Relaxed structures from a DFT study of these cases:
- Rh in place of one Mo atom in the top plane of the Mo(110) surface
- Rh in place of one Mo atom 2.1 Å below the Mo(110) surface
- Rh in place of one Mo atom 4.4 Å below the Mo(110) surface

They can include metastable forms, forms that only their symmetry keeps from distorting, and reference structures, such as a clean host or a free molecule. Many lattices were held, and may come from another functional. Learned potentials proposed many of the starting structures, and made any amorphous part.

A slab (47 Mo and 1 Rh atoms), relaxed in rev-vdW-DF2 with the first 16 atoms held:
48
Lattice="7.7127 0 0 -2.5709 7.2716 0 0 0 24.6" pbc="T T F"
Mo 0 0 5.5
Mo 2.571 0.909 5.5
Mo 5.142 1.818 5.5
Mo 0 2.727 5.5
Mo 2.571 3.636 5.5
Mo 5.142 4.545 5.5
Mo 0 5.454 5.5
Mo 2.571 6.363 5.5
Mo 3.856 0 7.727
Mo 6.427 0.909 7.727
Mo 1.286 1.818 7.727
Mo 3.856 2.727 7.727
Mo -1.286 3.636 7.727
Mo 1.286 4.545 7.727
Mo 3.856 5.454 7.727
Mo -1.286 6.363 7.727
Mo 0.001 0.001 9.956
Mo 2.571 0.909 9.956
Mo 5.142 1.818 9.959
Mo 0 2.726 9.956
Mo 2.57 3.634 9.956
Mo 5.141 4.545 9.962
Mo 0 5.453 9.959
Mo 2.572 6.362 9.962
Mo 3.85 0.004 12.179
Mo 6.429 0.907 12.188
Mo 1.285 1.817 12.193
Mo 3.855 2.728 12.188
Mo -1.279 3.631 12.179
Mo 1.287 4.543 12.188
Mo 3.856 5.453 12.193
Mo -1.287 6.363 12.188
Mo 2.565 0.912 14.428
Mo 5.142 1.817 14.441
Mo 0.006 2.722 14.428
Mo 2.583 3.652 14.45
Mo 5.171 4.523 14.396
Mo 0 5.453 14.441
Mo 2.541 6.383 14.395
Mo 5.13 7.253 14.449
Rh 3.856 5.454 16.484
Mo 6.438 0.969 16.56
Mo 1.284 1.817 16.57
Mo 3.844 2.665 16.56
Mo 6.416 3.643 16.552
Mo 1.231 4.512 16.56
Mo -1.233 6.393 16.56
Mo 1.296 7.264 16.551

A slab (47 Mo and 1 Rh atoms), relaxed in rev-vdW-DF2 with the first 16 atoms held:
48
Lattice="7.7127 0 0 -2.5709 7.2716 0 0 0 24.6" pbc="T T F"
Mo 0 0 5.5
Mo 2.571 0.909 5.5
Mo 5.142 1.818 5.5
Mo 0 2.727 5.5
Mo 2.571 3.636 5.5
Mo 5.142 4.545 5.5
Mo 0 5.454 5.5
Mo 2.571 6.363 5.5
Mo 3.856 0 7.727
Mo 6.427 0.909 7.727
Mo 1.286 1.818 7.727
Mo 3.856 2.727 7.727
Mo -1.286 3.636 7.727
Mo 1.286 4.545 7.727
Mo 3.856 5.454 7.727
Mo -1.286 6.363 7.727
Mo -0.007 2.732 9.944
Mo 2.578 6.357 9.944
Mo 0 0.002 9.958
Mo 2.571 0.909 9.96
Mo 5.141 1.816 9.958
Mo 2.57 3.635 9.958
Mo 5.142 4.545 9.977
Mo 0.001 5.455 9.958
Mo 6.427 0.909 12.182
Mo 1.267 1.831 12.156
Mo 3.84 2.704 12.207
Mo 6.425 3.638 12.183
Mo 1.285 4.545 12.182
Mo 3.859 5.452 12.183
Mo -1.269 6.385 12.207
Mo 1.304 7.259 12.155
Rh 2.571 0.909 14.371
Mo 5.163 1.828 14.436
Mo 0.054 2.689 14.422
Mo 2.573 3.659 14.436
Mo 5.142 4.545 14.407
Mo -0.002 5.431 14.435
Mo 2.517 6.401 14.422
Mo 5.121 7.262 14.435
Mo 6.427 0.909 16.55
Mo 3.818 2.672 16.47
Mo 6.419 3.641 16.54
Mo 1.286 4.545 16.55
Mo 3.864 5.448 16.54
Mo -1.246 6.418 16.469
Mo 1.228 1.859 16.622
Mo 1.343 7.231 16.623

A slab (47 Mo and 1 Rh atoms), relaxed in rev-vdW-DF2 with the first 16 atoms held:
48
Lattice="7.7127 0 0 -2.5709 7.2716 0 0 0 24.6" pbc="T T F"
Mo 0 0 5.5
Mo 2.571 0.909 5.5
Mo 5.142 1.818 5.5
Mo 0 2.727 5.5
Mo 2.571 3.636 5.5
Mo 5.142 4.545 5.5
Mo 0 5.454 5.5
Mo 2.571 6.363 5.5
Mo 3.856 0 7.727
Mo 6.427 0.909 7.727
Mo 1.286 1.818 7.727
Mo 3.856 2.727 7.727
Mo -1.286 3.636 7.727
Mo 1.286 4.545 7.727
Mo 3.856 5.454 7.727
Mo -1.286 6.363 7.727
Mo 2.549 0.925 9.93
Mo 2.593 6.347 9.93
Mo 0 0 9.956
Mo 5.125 1.794 9.982
Mo -0.003 2.729 9.955
Mo 2.571 3.636 9.956
Mo 5.145 4.543 9.955
Mo 0.017 5.477 9.982
Rh 3.856 0 12.174
Mo 6.461 0.926 12.18
Mo 1.323 1.791 12.175
Mo 3.861 2.764 12.18
Mo -1.286 3.636 12.171
Mo 1.281 4.507 12.18
Mo 3.819 5.48 12.175
Mo -1.319 6.346 12.18
Mo 0 0 14.414
Mo 2.553 0.921 14.446
Mo 5.125 1.794 14.376
Mo -0.001 2.727 14.42
Mo 2.571 3.636 14.414
Mo 5.143 4.544 14.419
Mo 0.017 5.477 14.376
Mo 2.589 6.35 14.446
Mo 3.855 0.001 16.535
Mo 6.426 0.905 16.532
Mo 3.852 2.726 16.532
Mo -1.286 3.636 16.505
Mo 1.289 4.547 16.532
Mo -1.286 6.367 16.533
Mo 1.284 1.819 16.561
Mo 3.856 5.454 16.562
